Relaxed point defects in SiC (P63mc)

Each is one defect in a periodic cell, named by the atoms that it adds and removes. Nearby atoms may have rearranged, and its site needn't be the most stable one. Unless it was free, the lattice is the bulk crystal's, which may come from another functional.

Mn in place of one Si atom (C72MnSi71, charge -2, atomic moments summing to 4.1 μB), relaxed in r2SCAN:
144
Lattice="9.237 0 0 4.6185 7.9994 0 0 0 20.1366" pbc="T T T"
Si 1.545 2.666 0.025
Si 4.614 2.668 0.01
Si 7.683 2.666 0.023
Si 3.081 5.324 0.011
Si 6.147 5.324 0.013
Si 9.233 5.32 0.018
Si 4.614 7.982 0.023
Si 7.687 7.997 0.017
Si 10.777 7.996 0.016
C 1.651 2.731 1.838
C 7.583 2.733 1.837
C 4.619 7.866 1.838
C 4.619 2.659 1.893
C 6.162 5.335 1.895
C 9.236 5.331 1.897
C 12.311 5.336 1.894
C 7.697 7.997 1.897
C 10.773 7.997 1.897
Si 3.068 1.793 2.502
Si 6.175 1.794 2.502
Mn 9.24 1.78 2.533
Si 4.623 4.447 2.503
Si 7.692 4.422 2.5
Si 10.786 4.426 2.502
Si 6.136 7.117 2.5
Si 9.238 7.11 2.51
Si 12.34 7.118 2.502
C 3.085 1.78 4.407
C 6.165 1.78 4.408
C 7.706 4.45 4.408
C 4.625 4.451 4.405
C 10.78 4.452 4.408
C 6.165 7.119 4.408
C 9.242 7.116 4.408
C 12.32 7.119 4.408
C 9.245 1.785 4.586
Si 1.536 0.904 5.039
Si 4.628 0.902 5.022
Si 7.721 0.906 5.036
Si 3.084 3.561 5.02
Si 6.172 3.56 5.02
Si 9.245 3.55 5.04
Si 4.627 6.237 5.021
Si 7.7 6.227 5.021
Si 10.79 6.229 5.022
C 4.631 0.901 6.931
C 3.091 3.568 6.932
C 6.171 3.567 6.932
C 4.631 6.236 6.932
C 7.709 6.234 6.931
C 10.789 6.235 6.931
C 1.569 0.891 6.958
C 7.695 0.893 6.956
C 9.25 3.588 6.959
Si 3.091 1.785 7.549
Si 6.166 1.785 7.549
Si 9.247 1.788 7.529
Si 4.629 4.455 7.542
Si 7.709 4.457 7.55
Si 10.785 4.458 7.55
Si 6.171 7.121 7.55
Si 9.246 7.12 7.541
Si 12.322 7.121 7.549
C 3.089 1.787 9.448
C 6.162 1.787 9.448
C 9.244 1.785 9.44
C 4.626 4.451 9.443
C 7.702 4.453 9.448
C 10.787 4.453 9.448
C 6.165 7.115 9.448
C 9.244 7.117 9.441
C 12.323 7.115 9.448
Si 0.004 0.006 10.062
Si 3.083 0.005 10.064
Si 6.163 0.005 10.063
Si 1.543 2.671 10.062
Si 4.623 2.672 10.067
Si 7.703 2.67 10.062
Si 3.085 5.337 10.067
Si 6.161 5.337 10.067
Si 9.241 5.337 10.064
C 0.001 0.001 11.955
C 3.08 0 11.957
C 6.159 0 11.956
C 1.54 2.666 11.955
C 4.619 2.667 11.958
C 7.699 2.666 11.955
C 3.08 5.332 11.958
C 6.158 5.333 11.959
C 9.238 5.333 11.957
Si 1.537 0.886 12.583
Si 4.616 0.886 12.584
Si 7.696 0.886 12.583
Si 3.076 3.552 12.583
Si 6.157 3.552 12.583
Si 9.235 3.552 12.583
Si 4.616 6.22 12.583
Si 7.695 6.219 12.583
Si 10.775 6.219 12.584
C 1.534 0.883 14.468
C 4.613 0.882 14.468
C 7.693 0.883 14.468
C 3.072 3.548 14.465
C 6.155 3.548 14.464
C 9.232 3.549 14.468
C 4.613 6.218 14.464
C 7.693 6.216 14.468
C 10.771 6.216 14.468
Si 3.071 1.768 15.108
Si 6.15 1.768 15.108
Si 9.229 1.769 15.112
Si 4.611 4.436 15.096
Si 7.69 4.436 15.109
Si 10.768 4.436 15.108
Si 6.15 7.102 15.108
Si 9.229 7.102 15.111
Si 12.308 7.102 15.108
C 3.067 1.764 16.991
C 6.145 1.764 16.991
C 9.226 1.766 16.996
C 4.606 4.432 16.968
C 7.687 4.433 16.992
C 10.763 4.432 16.991
C 6.148 7.099 16.991
C 9.225 7.098 16.997
C 12.302 7.099 16.991
Si 1.531 0.879 17.64
Si 4.609 0.881 17.637
Si 7.688 0.879 17.639
Si 3.076 3.549 17.622
Si 6.142 3.549 17.622
Si 9.228 3.546 17.64
Si 4.609 6.205 17.621
Si 7.687 6.211 17.638
Si 10.769 6.211 17.637
C 1.532 0.882 19.508
C 4.611 0.88 19.513
C 7.69 0.88 19.506
C 9.23 3.546 19.508
C 3.081 3.552 19.482
C 6.141 3.552 19.481
C 4.61 6.202 19.481
C 7.691 6.213 19.514
C 10.769 6.213 19.513

Mn in place of one Si atom (C72MnSi71, atomic moments summing to 2.8 μB), loosely relaxed in r2SCAN:
144
Lattice="9.237 0 0 4.6185 7.9994 0 0 0 20.1366" pbc="T T T"
Si 3.069 0.004 0.004
Si 6.154 0.005 0.002
Si 9.228 0.016 0.001
Si 6.149 5.339 0.002
Si 12.31 5.339 -0.002
C 7.654 2.727 1.834
C 3.072 0 1.894
C 6.158 0.002 1.893
C 1.575 2.716 1.853
C 4.617 2.672 1.885
C 6.154 5.339 1.89
C 9.233 5.348 1.887
C 12.316 5.336 1.888
C 4.622 7.94 1.902
Si 3.077 1.77 2.527
Si 6.17 1.777 2.517
Mn 9.236 1.791 2.52
Si 4.623 4.451 2.518
Si 7.698 4.461 2.506
Si 10.768 4.469 2.518
Si 6.162 7.104 2.534
Si 9.237 7.12 2.518
Si 12.311 7.111 2.535
C 3.086 1.771 4.41
C 6.173 1.772 4.405
C 4.626 4.439 4.405
C 7.709 4.437 4.399
C 10.78 4.44 4.404
C 6.173 7.095 4.417
C 9.245 7.109 4.406
C 12.318 7.097 4.416
C 9.261 1.731 4.481
Si 4.633 0.89 5.038
Si 7.707 0.872 5.048
Si 9.248 3.548 5.032
Si 3.088 3.552 5.036
Si 6.171 3.553 5.034
Si 4.63 6.217 5.041
Si 7.713 6.214 5.041
Si 10.783 6.217 5.043
Si 1.562 0.867 5.056
C 1.565 0.883 6.95
C 4.635 0.891 6.932
C 7.708 0.887 6.943
C 3.094 3.557 6.931
C 6.173 3.558 6.929
C 9.252 3.553 6.934
C 4.634 6.224 6.934
C 7.715 6.22 6.933
C 10.789 6.222 6.935
Si 3.095 1.777 7.561
Si 6.169 1.778 7.558
Si 9.252 1.771 7.555
Si 4.63 4.444 7.556
Si 7.709 4.442 7.557
Si 10.789 4.443 7.556
Si 6.173 7.106 7.562
Si 9.248 7.111 7.558
Si 12.327 7.107 7.559
C 3.09 1.78 9.447
C 6.166 1.78 9.445
C 9.246 1.777 9.445
C 4.627 4.443 9.444
C 7.706 4.443 9.445
C 10.784 4.443 9.445
C 6.168 7.109 9.448
C 9.246 7.112 9.445
C 12.324 7.11 9.446
Si 6.164 0 10.07
Si 1.546 2.664 10.071
Si 4.625 2.665 10.073
Si 7.704 2.664 10.07
Si 3.085 5.331 10.07
Si 6.164 5.33 10.071
Si 9.243 5.332 10.069
Si 4.625 7.997 10.07
Si 7.703 7.999 10.071
C 0.001 -0.001 11.957
C 3.08 0 11.959
C 6.159 0 11.958
C 1.541 2.666 11.958
C 4.62 2.665 11.96
C 7.699 2.665 11.958
C 3.08 5.331 11.958
C 6.159 5.33 11.959
C 9.238 5.332 11.958
Si 1.537 0.886 12.583
Si 4.616 0.886 12.584
Si 7.695 0.886 12.583
Si 3.077 3.552 12.583
Si 6.156 3.551 12.584
Si 9.235 3.552 12.583
Si 4.616 6.219 12.58
Si 7.695 6.219 12.582
Si 10.775 6.22 12.582
C 1.534 0.887 14.47
C 4.612 0.886 14.471
C 7.691 0.887 14.47
C 3.072 3.552 14.47
C 6.152 3.552 14.47
C 9.231 3.553 14.47
C 4.613 6.221 14.466
C 7.691 6.22 14.469
C 10.771 6.22 14.469
Si 3.07 1.772 15.102
Si 6.149 1.773 15.101
Si 9.228 1.773 15.101
Si 4.609 4.443 15.096
Si 7.688 4.441 15.099
Si 10.768 4.441 15.099
Si 6.149 7.107 15.1
Si 9.228 7.106 15.102
Si 12.308 7.107 15.1
C 3.066 1.773 16.995
C 6.143 1.773 16.994
C 9.223 1.775 16.994
C 4.602 4.444 16.986
C 7.682 4.442 16.991
C 10.763 4.442 16.991
C 6.145 7.108 16.993
C 9.223 7.106 16.996
C 12.302 7.108 16.993
Si 1.528 0.888 17.619
Si 4.607 0.886 17.622
Si 7.686 0.888 17.619
Si 3.07 3.556 17.612
Si 6.141 3.558 17.61
Si 9.225 3.558 17.612
Si 4.608 6.224 17.617
Si 7.685 6.221 17.62
Si 10.767 6.221 17.62
C 1.529 0.897 19.51
C 4.608 0.889 19.512
C 7.686 0.897 19.507
C 3.073 3.562 19.497
C 6.136 3.566 19.489
C 9.224 3.568 19.495
C 4.609 6.227 19.508
C 7.686 6.225 19.509
C 10.768 6.226 19.509
Si 4.611 2.672 20.128
Si 7.685 2.686 20.114
Si 10.764 2.683 20.114
Si 9.23 5.342 20.134
